Relaxed structures from a DFT study of Mo((CH3)3CN)2(HN(CH3)2)(N(CH3)2)(NH) adsorbed on Mo/N-terminated β-Mo2N(001)

They can include metastable forms and reference structures, such as a clean host or a free molecule. Learned potentials proposed many of the starting structures, and made any amorphous part.

A slab (C12H32Mo109N59), relaxed in rev-vdW-DF2 with the first 108 atoms held:
212
Lattice="12.7318 0 0 0 12.7318 0 0 0 30" pbc="T T F"
Mo 2.132 0 6
Mo 6.376 0 6
Mo 10.62 0 6
Mo 2.132 4.244 6
Mo 6.376 4.244 6
Mo 10.62 4.244 6
Mo 2.132 8.488 6
Mo 6.376 8.488 6
Mo 10.62 8.488 6
N 0.01 0 6.094
N 4.254 0 6.094
N 8.498 0 6.094
N 0.01 4.244 6.094
N 4.254 4.244 6.094
N 8.498 4.244 6.094
N 0.01 8.488 6.094
N 4.254 8.488 6.094
N 8.498 8.488 6.094
Mo 0.01 2.122 6.189
Mo 4.254 2.122 6.189
Mo 8.498 2.122 6.189
Mo 0.01 6.366 6.189
Mo 4.254 6.366 6.189
Mo 8.498 6.366 6.189
Mo 0.01 10.61 6.189
Mo 4.254 10.61 6.189
Mo 8.498 10.61 6.189
Mo 2.132 2.122 7.997
Mo 6.376 2.122 7.997
Mo 10.62 2.122 7.997
Mo 2.132 6.366 7.997
Mo 6.376 6.366 7.997
Mo 10.62 6.366 7.997
Mo 2.132 10.61 7.997
Mo 6.376 10.61 7.997
Mo 10.62 10.61 7.997
N 2.132 0 8.091
N 6.376 0 8.091
N 10.62 0 8.091
N 2.132 4.244 8.091
N 6.376 4.244 8.091
N 10.62 4.244 8.091
N 2.132 8.488 8.091
N 6.376 8.488 8.091
N 10.62 8.488 8.091
Mo 0.01 0 8.185
Mo 4.254 0 8.185
Mo 8.498 0 8.185
Mo 0.01 4.244 8.185
Mo 4.254 4.244 8.185
Mo 8.498 4.244 8.185
Mo 0.01 8.488 8.185
Mo 4.254 8.488 8.185
Mo 8.498 8.488 8.185
Mo 0.01 2.122 9.993
Mo 4.254 2.122 9.993
Mo 8.498 2.122 9.993
Mo 0.01 6.366 9.993
Mo 4.254 6.366 9.993
Mo 8.498 6.366 9.993
Mo 0.01 10.61 9.993
Mo 4.254 10.61 9.993
Mo 8.498 10.61 9.993
N 2.132 2.122 10.088
N 6.376 2.122 10.088
N 10.62 2.122 10.088
N 2.132 6.366 10.088
N 6.376 6.366 10.088
N 10.62 6.366 10.088
N 2.132 10.61 10.088
N 6.376 10.61 10.088
N 10.62 10.61 10.088
Mo 2.132 0 10.182
Mo 6.376 0 10.182
Mo 10.62 0 10.182
Mo 2.132 4.244 10.182
Mo 6.376 4.244 10.182
Mo 10.62 4.244 10.182
Mo 2.132 8.488 10.182
Mo 6.376 8.488 10.182
Mo 10.62 8.488 10.182
Mo 0.01 0 11.99
Mo 4.254 0 11.99
Mo 8.498 0 11.99
Mo 0.01 4.244 11.99
Mo 4.254 4.244 11.99
Mo 8.498 4.244 11.99
Mo 0.01 8.488 11.99
Mo 4.254 8.488 11.99
Mo 8.498 8.488 11.99
N 0.01 2.122 12.084
N 4.254 2.122 12.084
N 8.498 2.122 12.084
N 0.01 6.366 12.084
N 4.254 6.366 12.084
N 8.498 6.366 12.084
N 0.01 10.61 12.084
N 4.254 10.61 12.084
N 8.498 10.61 12.084
Mo 2.132 2.122 12.178
Mo 6.376 2.122 12.178
Mo 10.62 2.122 12.178
Mo 2.132 6.366 12.178
Mo 6.376 6.366 12.178
Mo 10.62 6.366 12.178
Mo 2.132 10.61 12.178
Mo 6.376 10.61 12.178
Mo 10.62 10.61 12.178
N 0.014 4.245 14.014
N 4.264 8.491 14.045
N 8.498 8.495 14.043
N 4.264 12.726 14.044
N 8.497 12.725 14.043
Mo 2.126 0.013 14.081
Mo 10.631 0.002 14.067
Mo 2.142 4.244 14.138
N 4.256 4.244 14.058
Mo 6.379 4.247 14.142
N 8.497 4.245 14.058
Mo 10.608 4.242 14.123
N 0.015 8.49 14.078
Mo 2.124 8.468 14.087
Mo 10.63 8.489 14.087
N 0.014 12.729 14.06
Mo 0.013 2.115 14.248
Mo 6.382 8.495 14.157
Mo 4.298 10.609 14.248
Mo 6.385 12.726 14.158
Mo 4.244 2.122 14.251
Mo 8.514 2.12 14.258
Mo 0.014 6.371 14.255
Mo 4.235 6.365 14.255
Mo 8.501 6.369 14.258
Mo 0.007 10.608 14.252
Mo 8.455 10.609 14.254
Mo 10.616 2.114 15.937
Mo 10.642 6.376 15.943
Mo 4.305 0.017 16.039
Mo 8.438 0.016 16.045
Mo 2.139 2.115 15.953
Mo 6.373 2.134 15.962
Mo 0.007 4.227 15.98
Mo 2.14 6.367 15.954
Mo 6.372 6.357 15.964
Mo 4.288 8.473 16.042
Mo 8.435 8.471 16.044
Mo 6.357 10.608 15.968
Mo 4.259 4.241 16.052
Mo 8.48 4.24 16.053
Mo 10.665 10.62 16.093
N 2.179 0.044 16.191
N 10.578 0.031 16.158
N 2.169 8.433 16.208
N 10.57 8.472 16.177
Mo 2.081 10.619 16.161
Mo 0.018 12.628 16.23
N 2.126 4.242 16.292
N 6.369 4.245 16.309
N 10.608 4.238 16.256
Mo 0.016 8.611 16.257
N 6.368 0.002 16.358
N 6.36 8.488 16.355
H 12.031 6.025 17.541
H 11.932 2.524 17.844
H 1.6 2.354 18.034
H 1.557 6.239 18.12
N 2.041 10.644 18.128
Mo 0.087 10.628 18.159
N 12.721 12.672 18.202
N 12.653 8.55 18.253
N 10.516 10.657 18.297
H 10.369 0.018 18.514
H 8.736 9.495 18.466
H 8.78 11.89 18.45
C 11.664 6.292 18.567
H 10.625 6.665 18.559
H 10.288 8.578 18.555
H 2.352 0.874 18.781
C 9.791 9.506 18.839
H 2.816 10.878 18.753
C 9.84 11.846 18.817
C 1.603 1.666 18.914
C 11.881 2.184 18.904
C 0.192 1.075 19.12
H 10.859 1.853 19.141
C 1.346 6.721 19.101
C 12.662 7.332 19.106
H 11.671 5.358 19.151
H 2.11 7.492 19.274
H 12.106 3.062 19.532
H 1.903 2.309 19.758
H 1.452 5.921 19.853
H 9.721 9.559 19.945
H 9.772 11.818 19.924
H 0.202 9.39 20.237
H 2.429 9.761 20.44
C 0.078 0.671 20.591
C 12.258 7.493 20.601
N 0.402 10.321 20.607
H 11.353 8.104 20.72
H 11.833 0.208 20.777
H 0.874 12.702 20.859
H 12.032 6.496 21.006
H 0.166 1.56 21.235
H 0.335 7.889 21.233
C 1.762 10.241 21.165
H 11.15 10.681 21.256
H 2.149 11.245 21.392
C 12.154 10.554 21.68
H 1.774 9.652 22.102
H 12.414 11.457 22.241
H 12.137 9.707 22.392

A slab (C12H32Mo109N59), relaxed in rev-vdW-DF2 with the first 108 atoms held:
212
Lattice="12.7318 0 0 0 12.7318 0 0 0 30" pbc="T T F"
Mo 2.132 0 6
Mo 6.376 0 6
Mo 10.62 0 6
Mo 2.132 4.244 6
Mo 6.376 4.244 6
Mo 10.62 4.244 6
Mo 2.132 8.488 6
Mo 6.376 8.488 6
Mo 10.62 8.488 6
N 0.01 0 6.094
N 4.254 0 6.094
N 8.498 0 6.094
N 0.01 4.244 6.094
N 4.254 4.244 6.094
N 8.498 4.244 6.094
N 0.01 8.488 6.094
N 4.254 8.488 6.094
N 8.498 8.488 6.094
Mo 0.01 2.122 6.189
Mo 4.254 2.122 6.189
Mo 8.498 2.122 6.189
Mo 0.01 6.366 6.189
Mo 4.254 6.366 6.189
Mo 8.498 6.366 6.189
Mo 0.01 10.61 6.189
Mo 4.254 10.61 6.189
Mo 8.498 10.61 6.189
Mo 2.132 2.122 7.997
Mo 6.376 2.122 7.997
Mo 10.62 2.122 7.997
Mo 2.132 6.366 7.997
Mo 6.376 6.366 7.997
Mo 10.62 6.366 7.997
Mo 2.132 10.61 7.997
Mo 6.376 10.61 7.997
Mo 10.62 10.61 7.997
N 2.132 0 8.091
N 6.376 0 8.091
N 10.62 0 8.091
N 2.132 4.244 8.091
N 6.376 4.244 8.091
N 10.62 4.244 8.091
N 2.132 8.488 8.091
N 6.376 8.488 8.091
N 10.62 8.488 8.091
Mo 0.01 0 8.185
Mo 4.254 0 8.185
Mo 8.498 0 8.185
Mo 0.01 4.244 8.185
Mo 4.254 4.244 8.185
Mo 8.498 4.244 8.185
Mo 0.01 8.488 8.185
Mo 4.254 8.488 8.185
Mo 8.498 8.488 8.185
Mo 0.01 2.122 9.993
Mo 4.254 2.122 9.993
Mo 8.498 2.122 9.993
Mo 0.01 6.366 9.993
Mo 4.254 6.366 9.993
Mo 8.498 6.366 9.993
Mo 0.01 10.61 9.993
Mo 4.254 10.61 9.993
Mo 8.498 10.61 9.993
N 2.132 2.122 10.088
N 6.376 2.122 10.088
N 10.62 2.122 10.088
N 2.132 6.366 10.088
N 6.376 6.366 10.088
N 10.62 6.366 10.088
N 2.132 10.61 10.088
N 6.376 10.61 10.088
N 10.62 10.61 10.088
Mo 2.132 0 10.182
Mo 6.376 0 10.182
Mo 10.62 0 10.182
Mo 2.132 4.244 10.182
Mo 6.376 4.244 10.182
Mo 10.62 4.244 10.182
Mo 2.132 8.488 10.182
Mo 6.376 8.488 10.182
Mo 10.62 8.488 10.182
Mo 0.01 0 11.99
Mo 4.254 0 11.99
Mo 8.498 0 11.99
Mo 0.01 4.244 11.99
Mo 4.254 4.244 11.99
Mo 8.498 4.244 11.99
Mo 0.01 8.488 11.99
Mo 4.254 8.488 11.99
Mo 8.498 8.488 11.99
N 0.01 2.122 12.084
N 4.254 2.122 12.084
N 8.498 2.122 12.084
N 0.01 6.366 12.084
N 4.254 6.366 12.084
N 8.498 6.366 12.084
N 0.01 10.61 12.084
N 4.254 10.61 12.084
N 8.498 10.61 12.084
Mo 2.132 2.122 12.178
Mo 6.376 2.122 12.178
Mo 10.62 2.122 12.178
Mo 2.132 6.366 12.178
Mo 6.376 6.366 12.178
Mo 10.62 6.366 12.178
Mo 2.132 10.61 12.178
Mo 6.376 10.61 12.178
Mo 10.62 10.61 12.178
N 4.256 4.241 14.011
N 0.007 8.495 14.041
N 8.507 8.493 14.045
N 0.01 12.724 14.044
N 8.505 12.726 14.045
Mo 2.145 0.004 14.088
Mo 6.365 0.019 14.083
N 0.008 4.24 14.058
Mo 2.121 4.234 14.125
Mo 6.386 4.241 14.124
N 8.502 4.243 14.055
Mo 10.622 4.242 14.144
Mo 2.144 8.492 14.059
N 4.257 8.488 14.08
Mo 6.372 8.476 14.087
N 4.258 12.728 14.061
Mo 10.631 8.495 14.16
Mo 8.544 10.611 14.249
Mo 10.624 12.723 14.157
Mo 0.017 2.118 14.26
Mo 4.246 2.124 14.257
Mo 8.476 2.122 14.253
Mo 0.029 6.369 14.256
Mo 4.253 6.379 14.251
Mo 8.487 6.366 14.25
Mo 4.251 10.602 14.255
Mo 12.7 10.609 14.254
Mo 2.103 6.38 15.934
Mo 6.371 6.36 15.935
Mo 8.539 0.022 16.042
Mo 12.682 0.013 16.042
Mo 2.137 2.114 15.954
Mo 6.385 2.12 15.951
Mo 10.616 2.131 15.961
Mo 8.509 4.243 16.049
Mo 4.247 4.264 15.98
Mo 10.614 6.356 15.963
Mo 8.549 8.466 16.041
Mo 12.697 8.468 16.048
Mo 10.597 10.61 15.969
Mo 0.004 4.258 16.054
Mo 2.185 10.585 16.089
N 2.077 0.014 16.176
N 6.41 0.058 16.201
N 6.441 8.444 16.206
N 2.115 8.451 16.155
Mo 6.326 10.624 16.172
Mo 4.243 12.618 16.223
N 6.371 4.239 16.266
N 10.62 4.244 16.307
N 2.126 4.257 16.269
Mo 4.306 8.585 16.282
N 10.607 -0.001 16.355
N 10.623 8.485 16.353
H 3.548 2.531 17.626
H 4.274 5.88 17.858
H 6.101 6.15 18.031
N 6.279 10.659 18.139
H 5.835 2.183 18.179
N 4.374 8.541 18.242
Mo 4.325 10.663 18.164
N 4.137 12.67 18.215
N 2.031 10.52 18.289
H 0.347 9.207 18.354
H 0.21 11.617 18.445
C 5.101 6.144 18.542
H 1.969 8.415 18.52
H 2.146 1.828 18.584
C 3.189 2.193 18.63
H 1.726 12.592 18.552
C 1.386 9.302 18.779
H 7.088 10.639 18.765
C 1.261 11.645 18.829
H 6.903 8.177 19.025
C 4.165 1.104 19.11
C 5.594 1.679 19.142
C 4.84 7.507 19.197
H 6.332 0.88 19.301
H 3.194 3.08 19.284
H 5.22 5.353 19.302
H 2.901 6.728 19.819
C 6.217 7.858 19.823
H 5.708 2.448 19.924
H 1.237 9.334 19.876
H 1.186 11.587 19.934
H 6.639 6.961 20.305
C 3.769 7.229 20.276
H 4.69 9.52 20.404
H 2.773 0.298 20.582
C 3.751 0.791 20.553
H 6.199 8.637 20.591
N 4.572 10.488 20.71
H 6.657 10.892 20.691
H 3.393 8.137 20.76
H 4.492 0.155 21.035
H 3.683 1.727 21.13
H 4.175 6.566 21.058
H 2.527 10.192 21.167
C 5.822 10.861 21.399
C 3.456 10.479 21.673
H 5.723 11.855 21.852
H 3.321 11.477 22.103
H 6.064 10.151 22.213
H 3.645 9.772 22.503
